Relaxed structures from a DFT study of NH2NH adsorbed on Mo(110) precovered with 1.7 PhEt per nm²

They can include metastable forms and reference structures, such as a clean host or a free molecule. Learned potentials proposed many of the starting structures, and made any amorphous part.

A slab (C24H33Mo100N2), relaxed in rev-vdW-DF2 with the first 50 atoms held:
159
Lattice="13.6343 0 0 -4.5448 12.8545 0 0 0 25" pbc="T T F"
Mo 0 0 6
Mo 2.727 0 6
Mo 5.454 0 6
Mo 8.181 0 6
Mo 10.907 0 6
Mo -0.909 2.571 6
Mo 1.818 2.571 6
Mo 4.545 2.571 6
Mo 7.272 2.571 6
Mo 9.998 2.571 6
Mo -1.818 5.142 6
Mo 0.909 5.142 6
Mo 3.636 5.142 6
Mo 6.363 5.142 6
Mo 9.089 5.142 6
Mo -2.727 7.713 6
Mo 0 7.713 6
Mo 2.727 7.713 6
Mo 5.454 7.713 6
Mo 8.181 7.713 6
Mo -3.636 10.284 6
Mo -0.909 10.284 6
Mo 1.818 10.284 6
Mo 4.545 10.284 6
Mo 7.272 10.284 6
Mo 0.909 1.286 8.226
Mo 3.636 1.286 8.226
Mo 6.363 1.286 8.226
Mo 9.089 1.286 8.226
Mo 11.816 1.286 8.226
Mo 0 3.856 8.226
Mo 2.727 3.856 8.226
Mo 5.454 3.856 8.226
Mo 8.181 3.856 8.226
Mo 10.907 3.856 8.226
Mo -0.909 6.427 8.226
Mo 1.818 6.427 8.226
Mo 4.545 6.427 8.226
Mo 7.272 6.427 8.226
Mo 9.999 6.427 8.226
Mo -1.818 8.998 8.226
Mo 0.909 8.998 8.226
Mo 3.636 8.998 8.226
Mo 6.363 8.998 8.226
Mo 9.089 8.998 8.226
Mo -2.727 11.569 8.226
Mo 0 11.569 8.226
Mo 2.727 11.569 8.226
Mo 5.454 11.569 8.226
Mo 8.181 11.569 8.226
Mo 2.723 0.008 10.443
Mo 4.548 2.579 10.444
Mo 10.003 2.572 10.422
Mo 3.615 5.139 10.447
Mo -1.819 5.152 10.439
Mo -0.003 7.724 10.442
Mo 5.45 7.723 10.434
Mo 1.826 10.255 10.439
Mo 7.271 10.298 10.44
Mo 9.982 10.28 10.448
Mo 8.164 0.006 10.47
Mo 10.898 0.015 10.463
Mo -0.904 2.571 10.478
Mo 1.838 2.571 10.455
Mo 7.279 2.574 10.468
Mo 9.105 5.128 10.456
Mo 0.897 5.159 10.472
Mo 6.344 5.154 10.455
Mo -2.713 7.715 10.458
Mo 2.732 7.694 10.469
Mo 8.189 7.716 10.476
Mo -0.928 10.295 10.471
Mo 4.547 10.283 10.456
Mo -4.539 12.841 10.456
Mo 0.906 12.851 10.475
Mo 11.762 1.28 12.574
Mo 6.356 1.371 12.643
Mo 0.015 3.838 12.578
Mo 5.46 3.848 12.579
Mo 2.715 3.871 12.572
Mo 8.17 3.901 12.569
Mo 7.272 6.398 12.58
Mo 1.797 6.457 12.597
Mo -1.836 9.011 12.583
Mo 0.873 8.998 12.574
Mo 9.085 9.022 12.568
Mo 0.041 11.538 12.584
Mo 5.476 11.565 12.563
Mo 8.171 11.583 12.593
Mo 9.063 1.241 12.655
Mo 0.87 1.314 12.748
Mo 3.634 1.278 12.692
Mo 10.892 3.862 12.693
Mo -0.938 6.424 12.698
Mo 4.544 6.434 12.694
Mo 9.972 6.467 12.749
Mo 3.599 9.036 12.733
Mo 6.339 9.019 12.679
Mo -2.724 11.589 12.702
Mo 2.74 11.571 12.655
N 7.644 0.978 14.338
C -1.193 4.569 14.597
C 6.072 7.109 14.583
C -1.152 12.376 14.581
C 9.998 4.805 14.835
H 6.941 6.46 14.846
C 3.634 7.371 14.797
H -0.273 11.734 14.837
N 2.969 12.438 14.763
C -3.6 12.592 14.812
C 3.575 0.945 14.875
C 1.071 1.186 14.927
C 2.402 1.766 14.876
H -0.31 3.94 14.854
C 11.144 3.928 14.872
C -1.008 5.995 14.879
C 10.125 6.253 14.938
C 4.773 6.481 14.867
C -2.175 6.823 14.903
C 6.276 8.537 14.859
C 3.778 8.822 14.924
C 5.119 9.373 14.912
C -2.443 11.719 14.864
H 2.668 6.958 15.131
H 7.609 1.602 15.156
H 2.498 2.804 15.215
H 9.039 4.38 15.165
H 9.083 12.166 15.166
H 4.489 1.307 15.349
H 11.791 1.911 15.274
H 5.444 4.488 15.328
H -2.07 7.848 15.263
H 7.201 8.872 15.335
H 5.254 10.398 15.276
H 3.81 12.138 15.277
H 0.284 1.738 15.444
H -0.091 6.341 15.361
H 9.332 6.817 15.436
H 2.981 9.38 15.421
H 2.143 12.321 15.368
H -1.631 9.847 15.486
H 10.085 2.211 15.586
H 3.713 4.767 15.587
H -3.4 9.959 15.635
C 11.088 2.661 15.694
C 4.709 5.229 15.711
C -2.459 10.52 15.783
C 11.411 2.902 17.175
C 4.983 5.505 17.196
H 12.419 3.329 17.297
H 5.985 5.939 17.338
C -2.298 10.909 17.259
H -1.355 11.455 17.42
H 10.694 3.609 17.62
H 4.249 6.216 17.604
H -3.122 11.562 17.584
H 11.37 1.962 17.747
H 4.927 4.579 17.788
H -2.291 10.018 17.905

A slab (C24H33Mo100N2), relaxed in rev-vdW-DF2 with the first 50 atoms held:
159
Lattice="13.6343 0 0 -4.5448 12.8545 0 0 0 25" pbc="T T F"
Mo 0 0 6
Mo 2.727 0 6
Mo 5.454 0 6
Mo 8.181 0 6
Mo 10.907 0 6
Mo -0.909 2.571 6
Mo 1.818 2.571 6
Mo 4.545 2.571 6
Mo 7.272 2.571 6
Mo 9.998 2.571 6
Mo -1.818 5.142 6
Mo 0.909 5.142 6
Mo 3.636 5.142 6
Mo 6.363 5.142 6
Mo 9.089 5.142 6
Mo -2.727 7.713 6
Mo 0 7.713 6
Mo 2.727 7.713 6
Mo 5.454 7.713 6
Mo 8.181 7.713 6
Mo -3.636 10.284 6
Mo -0.909 10.284 6
Mo 1.818 10.284 6
Mo 4.545 10.284 6
Mo 7.272 10.284 6
Mo 0.909 1.286 8.226
Mo 3.636 1.286 8.226
Mo 6.363 1.286 8.226
Mo 9.089 1.286 8.226
Mo 11.816 1.286 8.226
Mo 0 3.856 8.226
Mo 2.727 3.856 8.226
Mo 5.454 3.856 8.226
Mo 8.181 3.856 8.226
Mo 10.907 3.856 8.226
Mo -0.909 6.427 8.226
Mo 1.818 6.427 8.226
Mo 4.545 6.427 8.226
Mo 7.272 6.427 8.226
Mo 9.999 6.427 8.226
Mo -1.818 8.998 8.226
Mo 0.909 8.998 8.226
Mo 3.636 8.998 8.226
Mo 6.363 8.998 8.226
Mo 9.089 8.998 8.226
Mo -2.727 11.569 8.226
Mo 0 11.569 8.226
Mo 2.727 11.569 8.226
Mo 5.454 11.569 8.226
Mo 8.181 11.569 8.226
Mo 0.006 0.001 10.445
Mo 10.016 2.572 10.427
Mo 6.353 5.142 10.429
Mo 11.819 5.128 10.433
Mo 0.005 7.705 10.432
Mo 8.191 7.728 10.447
Mo 1.817 10.262 10.412
Mo 7.261 10.273 10.449
Mo 2.72 0.017 10.456
Mo 8.177 0.006 10.47
Mo 10.918 0.006 10.473
Mo -0.887 2.566 10.479
Mo 1.832 2.581 10.455
Mo 4.539 2.555 10.452
Mo 7.276 2.568 10.475
Mo 0.895 5.144 10.463
Mo 3.626 5.139 10.471
Mo 9.086 5.152 10.46
Mo -2.719 7.707 10.455
Mo 2.735 7.712 10.473
Mo 5.477 7.708 10.459
Mo -0.91 10.289 10.477
Mo 4.533 10.285 10.462
Mo 9.97 10.293 10.454
Mo 0.918 12.838 10.466
Mo 3.672 1.26 12.593
Mo 6.358 1.345 12.635
Mo 11.743 1.325 12.613
Mo 2.728 3.839 12.572
Mo 0.02 3.856 12.59
Mo 8.258 3.865 12.564
Mo 10.902 3.853 12.578
Mo 10.018 6.423 12.579
Mo -1.853 9.015 12.57
Mo 3.629 9.031 12.573
Mo 6.339 9.003 12.594
Mo 9.104 8.983 12.571
Mo 2.751 11.54 12.648
Mo 0.028 11.567 12.563
Mo 5.468 11.559 12.576
Mo 9.084 1.228 12.693
Mo 0.913 1.273 12.691
Mo 5.472 3.87 12.685
Mo -0.921 6.418 12.671
Mo 1.831 6.421 12.744
Mo 7.289 6.419 12.675
Mo 0.897 8.965 12.709
Mo 8.182 11.578 12.701
Mo 4.542 6.431 12.751
Mo -2.693 11.546 12.752
N 7.646 0.972 14.334
C 12.938 0.468 14.585
C 7.188 4.763 14.582
C -0.755 8.169 14.566
H 12.051 1.097 14.845
H 8.093 4.16 14.835
C 0.183 5.896 14.844
C 6.144 6.982 14.782
H -1.64 8.806 14.813
C 9.406 11.091 14.829
N 2.908 12.442 14.756
C 1.753 0.279 14.889
C 0.588 1.108 14.874
C 5.907 4.099 14.854
C 4.734 4.924 14.876
C 7.356 6.198 14.851
C 4.821 6.374 14.918
C 1.528 6.451 14.922
C -0.965 6.749 14.86
C 1.675 7.896 14.854
C 0.546 8.8 14.867
C -2.902 11.686 14.936
C 8.2 11.888 14.87
H 6.217 8.031 15.115
H 2.7 0.716 15.23
H 7.64 1.592 15.156
H 3.808 4.467 15.242
H 0.059 4.859 15.184
H 2.623 8.312 15.218
H 9.322 10.051 15.176
H 0.617 2.097 15.337
H 9.455 6.184 15.288
H -1.896 6.41 15.316
H 3.72 12.099 15.291
H 2.055 12.364 15.328
H 5.884 3.136 15.368
H -0.006 10.83 15.372
H -2.117 11.12 15.442
H 6.129 11.954 15.406
H 2.284 5.871 15.453
H 4.066 6.929 15.477
H 8.67 7.761 15.502
H 6.892 10.374 15.644
C 8.533 6.676 15.666
C 0.597 9.997 15.791
H 1.643 10.351 15.818
C 7.058 11.46 15.762
C 8.376 6.384 17.165
H -0.921 9.329 17.216
C 0.126 9.67 17.215
C 7.301 11.805 17.238
H 8.27 5.304 17.346
H 11.982 0.034 17.372
H 7.48 6.883 17.566
H 8.207 11.303 17.611
H 9.25 6.742 17.731
H 0.739 8.867 17.652
H 0.194 10.552 17.87
H 6.453 11.487 17.864

A slab (C24H33Mo100N2), relaxed in rev-vdW-DF2 with the first 50 atoms held:
159
Lattice="13.6343 0 0 -4.5448 12.8545 0 0 0 25" pbc="T T F"
Mo 0 0 6
Mo 2.727 0 6
Mo 5.454 0 6
Mo 8.181 0 6
Mo 10.907 0 6
Mo -0.909 2.571 6
Mo 1.818 2.571 6
Mo 4.545 2.571 6
Mo 7.272 2.571 6
Mo 9.998 2.571 6
Mo -1.818 5.142 6
Mo 0.909 5.142 6
Mo 3.636 5.142 6
Mo 6.363 5.142 6
Mo 9.089 5.142 6
Mo -2.727 7.713 6
Mo 0 7.713 6
Mo 2.727 7.713 6
Mo 5.454 7.713 6
Mo 8.181 7.713 6
Mo -3.636 10.284 6
Mo -0.909 10.284 6
Mo 1.818 10.284 6
Mo 4.545 10.284 6
Mo 7.272 10.284 6
Mo 0.909 1.286 8.226
Mo 3.636 1.286 8.226
Mo 6.363 1.286 8.226
Mo 9.089 1.286 8.226
Mo 11.816 1.286 8.226
Mo 0 3.856 8.226
Mo 2.727 3.856 8.226
Mo 5.454 3.856 8.226
Mo 8.181 3.856 8.226
Mo 10.907 3.856 8.226
Mo -0.909 6.427 8.226
Mo 1.818 6.427 8.226
Mo 4.545 6.427 8.226
Mo 7.272 6.427 8.226
Mo 9.999 6.427 8.226
Mo -1.818 8.998 8.226
Mo 0.909 8.998 8.226
Mo 3.636 8.998 8.226
Mo 6.363 8.998 8.226
Mo 9.089 8.998 8.226
Mo -2.727 11.569 8.226
Mo 0 11.569 8.226
Mo 2.727 11.569 8.226
Mo 5.454 11.569 8.226
Mo 8.181 11.569 8.226
Mo 2.722 0.007 10.443
Mo 4.548 2.581 10.444
Mo 10.001 2.572 10.422
Mo 3.614 5.139 10.447
Mo -1.819 5.152 10.44
Mo -0.004 7.724 10.442
Mo 5.445 7.716 10.434
Mo 1.825 10.255 10.438
Mo 7.271 10.297 10.44
Mo 9.984 10.279 10.448
Mo 8.164 0.006 10.47
Mo 10.896 0.016 10.462
Mo -0.903 2.57 10.477
Mo 1.839 2.569 10.453
Mo 7.279 2.574 10.468
Mo 9.105 5.127 10.457
Mo 0.899 5.158 10.473
Mo 6.347 5.152 10.454
Mo -2.714 7.715 10.461
Mo 2.73 7.697 10.468
Mo 8.186 7.715 10.477
Mo -0.928 10.294 10.472
Mo 4.549 10.284 10.456
Mo -4.541 12.84 10.457
Mo 0.905 12.852 10.473
Mo 11.764 1.28 12.576
Mo 6.357 1.375 12.643
Mo 0.022 3.837 12.576
Mo 2.721 3.869 12.581
Mo 5.461 3.857 12.576
Mo 8.169 3.902 12.574
Mo 7.281 6.411 12.58
Mo 1.798 6.454 12.59
Mo -1.835 9.011 12.586
Mo 0.871 8.993 12.576
Mo 9.09 9.021 12.573
Mo 0.042 11.541 12.582
Mo 5.473 11.568 12.566
Mo 8.168 11.585 12.584
Mo 9.062 1.239 12.654
Mo 3.638 1.28 12.688
Mo 10.894 3.856 12.689
Mo -0.939 6.421 12.7
Mo 4.534 6.439 12.687
Mo 3.594 9.037 12.73
Mo 6.34 9.01 12.684
Mo -2.723 11.59 12.704
Mo 2.732 11.573 12.652
Mo 0.871 1.309 12.75
Mo 9.971 6.461 12.755
N 7.641 0.979 14.337
C -1.186 4.561 14.593
C 6.141 7.238 14.58
C -1.125 12.397 14.58
H -0.298 3.937 14.845
C 10.005 4.781 14.828
H 7.022 6.603 14.837
C 5.126 9.468 14.843
H -0.244 11.758 14.834
N 2.961 12.439 14.763
C -3.571 12.606 14.829
C 3.599 0.967 14.872
C 1.096 1.201 14.929
C 2.426 1.787 14.867
C 11.156 3.911 14.867
C -1.007 5.987 14.882
C 10.127 6.23 14.943
C 4.855 6.602 14.876
C -2.178 6.807 14.916
C 3.69 7.431 14.876
C 6.33 8.675 14.857
C 3.797 8.88 14.922
C -2.413 11.736 14.868
H 7.602 1.605 15.154
H 2.522 2.829 15.199
H 9.047 4.352 15.159
H 2.744 6.993 15.216
H 8.449 8.726 15.229
H 5.235 10.504 15.194
H 9.116 12.183 15.191
H 4.516 1.334 15.337
H 11.812 1.895 15.258
H 4.825 5.611 15.334
H -2.078 7.833 15.278
H 3.798 12.14 15.285
H 0.31 1.754 15.448
H -0.088 6.336 15.357
H 2.996 9.441 15.412
H 2.131 12.328 15.364
H 9.335 6.778 15.458
H -1.569 9.883 15.506
H 10.106 2.187 15.576
H -3.338 9.958 15.641
H 7.597 10.232 15.592
C 11.107 2.641 15.683
C 7.516 9.133 15.675
C -2.413 10.54 15.793
C 11.432 2.876 17.165
C 7.429 8.718 17.151
H 12.443 3.297 17.288
H 7.382 7.622 17.253
C -2.278 10.938 17.269
H -1.35 11.505 17.442
H 10.72 3.586 17.612
H 6.524 9.135 17.619
H -3.12 11.576 17.581
H 11.386 1.935 17.735
H 8.305 9.075 17.714
H -2.263 10.051 17.92

A slab (C24H33Mo100N2), relaxed in rev-vdW-DF2 with the first 50 atoms held:
159
Lattice="13.6343 0 0 -4.5448 12.8545 0 0 0 25" pbc="T T F"
Mo 0 0 6
Mo 2.727 0 6
Mo 5.454 0 6
Mo 8.181 0 6
Mo 10.907 0 6
Mo -0.909 2.571 6
Mo 1.818 2.571 6
Mo 4.545 2.571 6
Mo 7.272 2.571 6
Mo 9.998 2.571 6
Mo -1.818 5.142 6
Mo 0.909 5.142 6
Mo 3.636 5.142 6
Mo 6.363 5.142 6
Mo 9.089 5.142 6
Mo -2.727 7.713 6
Mo 0 7.713 6
Mo 2.727 7.713 6
Mo 5.454 7.713 6
Mo 8.181 7.713 6
Mo -3.636 10.284 6
Mo -0.909 10.284 6
Mo 1.818 10.284 6
Mo 4.545 10.284 6
Mo 7.272 10.284 6
Mo 0.909 1.286 8.226
Mo 3.636 1.286 8.226
Mo 6.363 1.286 8.226
Mo 9.089 1.286 8.226
Mo 11.816 1.286 8.226
Mo 0 3.856 8.226
Mo 2.727 3.856 8.226
Mo 5.454 3.856 8.226
Mo 8.181 3.856 8.226
Mo 10.907 3.856 8.226
Mo -0.909 6.427 8.226
Mo 1.818 6.427 8.226
Mo 4.545 6.427 8.226
Mo 7.272 6.427 8.226
Mo 9.999 6.427 8.226
Mo -1.818 8.998 8.226
Mo 0.909 8.998 8.226
Mo 3.636 8.998 8.226
Mo 6.363 8.998 8.226
Mo 9.089 8.998 8.226
Mo -2.727 11.569 8.226
Mo 0 11.569 8.226
Mo 2.727 11.569 8.226
Mo 5.454 11.569 8.226
Mo 8.181 11.569 8.226
Mo 1.821 2.574 10.431
Mo 3.639 5.135 10.431
Mo 9.09 5.133 10.44
Mo -2.722 7.715 10.444
Mo 5.463 7.72 10.437
Mo -0.9 10.281 10.441
Mo 1.813 10.255 10.445
Mo 7.265 10.28 10.43
Mo 9.083 12.853 10.439
Mo 2.724 0.01 10.467
Mo 8.173 0.008 10.472
Mo -0.882 2.57 10.463
Mo 4.529 2.565 10.459
Mo 7.274 2.581 10.469
Mo 10.039 2.557 10.463
Mo 0.896 5.142 10.482
Mo 11.796 5.144 10.454
Mo 6.354 5.161 10.458
Mo -0.016 7.724 10.455
Mo 2.734 7.702 10.463
Mo 8.189 7.703 10.474
Mo 4.531 10.292 10.467
Mo 9.997 10.283 10.476
Mo 0.921 12.836 10.456
Mo 6.369 12.851 10.455
Mo 8.212 3.884 12.545
Mo 3.693 1.274 12.585
Mo 6.361 1.329 12.636
Mo -0.022 3.85 12.574
Mo 10.889 3.854 12.584
Mo 7.268 6.404 12.59
Mo 1.8 6.455 12.572
Mo 0.919 8.986 12.613
Mo 3.655 9.03 12.584
Mo 6.367 8.992 12.573
Mo 9.032 9.015 12.588
Mo -2.659 11.572 12.59
Mo 0.004 11.588 12.568
Mo 5.478 11.566 12.566
Mo 9.06 1.233 12.677
Mo 0.901 1.28 12.668
Mo 2.77 3.847 12.669
Mo 5.495 3.842 12.74
Mo -0.896 6.401 12.737
Mo 4.529 6.43 12.695
Mo 10.013 6.443 12.696
Mo -1.821 9.002 12.679
Mo 2.751 11.537 12.665
Mo 8.184 11.582 12.685
Mo 11.774 1.296 12.766
N 7.63 0.961 14.338
C 3.003 5.685 14.591
C 10.148 8.159 14.611
C -3.751 12.499 14.628
C -0.319 1.848 14.764
C 5.45 5.473 14.776
N 2.914 12.427 14.761
C 7.417 12.62 14.847
C 0.898 1.078 14.854
C 11.985 1.23 14.928
C 4.004 3.439 14.886
C 5.332 4.023 14.922
C 2.826 4.251 14.855
C 11.267 5.977 14.854
H 2.12 6.309 14.856
C 4.291 6.344 14.862
C -1.066 6.632 14.934
C 10.046 6.729 14.883
H 1.119 8.555 14.853
H 9.23 8.739 14.859
C -2.223 8.842 14.894
C 8.609 11.819 14.859
H -2.836 11.925 14.889
C -1.016 8.088 14.966
H -0.262 2.902 15.087
H 6.406 5.905 15.116
H 7.588 1.589 15.152
H 3.918 2.403 15.236
H 11.226 4.934 15.185
H 6.498 12.146 15.217
H 1.785 1.499 15.331
H 1.915 3.902 15.349
H -2.241 9.838 15.342
H 3.73 12.09 15.292
H 2.06 12.328 15.329
H 6.125 3.482 15.442
H -0.259 6.079 15.423
H 9.157 6.314 15.362
H 8.594 10.858 15.377
H 3.54 8.265 15.456
C 0.218 8.776 15.497
H 0.064 9.867 15.452
H 10.898 2.955 15.624
H 5.295 8.101 15.573
H 10.008 1.443 15.725
C 4.346 7.563 15.753
C 11.007 1.887 15.883
C 0.595 8.361 16.925
H 0.843 7.291 16.988
C 4.218 7.204 17.24
H 1.471 8.927 17.275
C 11.431 1.74 17.351
H 3.28 6.662 17.438
H 12.414 2.205 17.525
H 11.512 0.679 17.632
H 5.05 6.556 17.556
H -0.243 8.555 17.612
H 4.23 8.106 17.871
H 10.705 2.22 18.025

A slab (C24H30Mo100), relaxed in rev-vdW-DF2 with the first 50 atoms held:
154
Lattice="13.6343 0 0 -4.5448 12.8545 0 0 0 25" pbc="T T F"
Mo 0 0 6
Mo 2.727 0 6
Mo 5.454 0 6
Mo 8.181 0 6
Mo 10.907 0 6
Mo -0.909 2.571 6
Mo 1.818 2.571 6
Mo 4.545 2.571 6
Mo 7.272 2.571 6
Mo 9.998 2.571 6
Mo -1.818 5.142 6
Mo 0.909 5.142 6
Mo 3.636 5.142 6
Mo 6.363 5.142 6
Mo 9.089 5.142 6
Mo -2.727 7.713 6
Mo 0 7.713 6
Mo 2.727 7.713 6
Mo 5.454 7.713 6
Mo 8.181 7.713 6
Mo -3.636 10.284 6
Mo -0.909 10.284 6
Mo 1.818 10.284 6
Mo 4.545 10.284 6
Mo 7.272 10.284 6
Mo 0.909 1.286 8.226
Mo 3.636 1.286 8.226
Mo 6.363 1.286 8.226
Mo 9.089 1.286 8.226
Mo 11.816 1.286 8.226
Mo 0 3.856 8.226
Mo 2.727 3.856 8.226
Mo 5.454 3.856 8.226
Mo 8.181 3.856 8.226
Mo 10.907 3.856 8.226
Mo -0.909 6.427 8.226
Mo 1.818 6.427 8.226
Mo 4.545 6.427 8.226
Mo 7.272 6.427 8.226
Mo 9.999 6.427 8.226
Mo -1.818 8.998 8.226
Mo 0.909 8.998 8.226
Mo 3.636 8.998 8.226
Mo 6.363 8.998 8.226
Mo 9.089 8.998 8.226
Mo -2.727 11.569 8.226
Mo 0 11.569 8.226
Mo 2.727 11.569 8.226
Mo 5.454 11.569 8.226
Mo 8.181 11.569 8.226
Mo 0.006 0 10.444
Mo 10.004 2.57 10.431
Mo 6.356 5.14 10.434
Mo 11.818 5.131 10.434
Mo 0.004 7.706 10.43
Mo 8.192 7.724 10.447
Mo 1.821 10.276 10.429
Mo 3.638 12.852 10.449
Mo 2.719 0.017 10.459
Mo -0.89 2.566 10.477
Mo 1.83 2.582 10.455
Mo 4.54 2.561 10.454
Mo 7.265 2.573 10.468
Mo 0.896 5.144 10.461
Mo 3.627 5.139 10.476
Mo 9.085 5.149 10.463
Mo -2.72 7.705 10.456
Mo 2.736 7.714 10.476
Mo 5.476 7.708 10.464
Mo -0.914 10.289 10.472
Mo 4.543 10.281 10.466
Mo 7.257 10.273 10.457
Mo 9.971 10.291 10.452
Mo 6.373 12.848 10.472
Mo 0.911 12.851 10.459
Mo 3.663 1.272 12.587
Mo 6.39 1.277 12.593
Mo 9.086 1.272 12.616
Mo 11.753 1.326 12.605
Mo 2.727 3.844 12.576
Mo 8.252 3.813 12.597
Mo 0.017 3.859 12.588
Mo 10.906 3.857 12.579
Mo 10.014 6.415 12.583
Mo -1.848 9.021 12.568
Mo 3.631 9.019 12.58
Mo 6.339 9.002 12.588
Mo 9.104 8.986 12.57
Mo 0.034 11.573 12.575
Mo 2.722 11.567 12.589
Mo 5.428 11.585 12.598
Mo 0.913 1.271 12.689
Mo 5.471 3.865 12.686
Mo -0.909 6.429 12.671
Mo 1.826 6.418 12.75
Mo 7.291 6.412 12.669
Mo 0.902 8.978 12.696
Mo 8.178 11.578 12.69
Mo 4.545 6.428 12.751
Mo -2.695 11.548 12.751
C 12.919 0.457 14.583
C 7.174 4.721 14.581
C -0.713 8.253 14.579
H 12.033 1.087 14.846
H 8.062 4.091 14.836
C 7.369 6.153 14.849
C 6.172 6.956 14.8
C 1.717 7.978 14.847
H -1.593 8.893 14.826
C 9.384 11.079 14.821
C 1.734 0.262 14.901
C 0.572 1.094 14.874
C 5.887 4.079 14.861
C 4.729 4.919 14.895
C 0.221 5.98 14.873
C 4.841 6.366 14.925
C 1.565 6.532 14.932
C -0.925 6.831 14.861
C 0.59 8.88 14.863
C -2.923 11.671 14.936
C 8.18 11.877 14.861
H 6.26 8.001 15.137
H 2.679 0.696 15.248
H 0.096 4.947 15.223
H 9.479 6.116 15.233
H 2.671 8.396 15.195
H 9.296 10.037 15.163
H 0.6 2.082 15.337
H 5.863 3.099 15.342
H 3.794 4.478 15.256
H -1.857 6.497 15.319
H -0.009 10.916 15.254
H -2.142 11.105 15.448
H 6.088 11.925 15.362
H 2.321 5.954 15.466
H 4.09 6.939 15.471
H 8.71 7.696 15.494
C 8.57 6.609 15.642
H 6.862 10.35 15.585
H 1.68 10.562 15.615
C 0.661 10.144 15.691
C 7.017 11.435 15.72
C 8.45 6.289 17.138
C 0.288 9.911 17.161
C 7.231 11.758 17.206
H 8.344 5.206 17.302
H -0.739 9.524 17.254
H 7.356 12.84 17.359
H 7.569 6.785 17.573
H 0.964 9.174 17.621
H 8.133 11.256 17.588
H 9.341 6.631 17.687
H 0.354 10.845 17.738
H 6.372 11.426 17.808
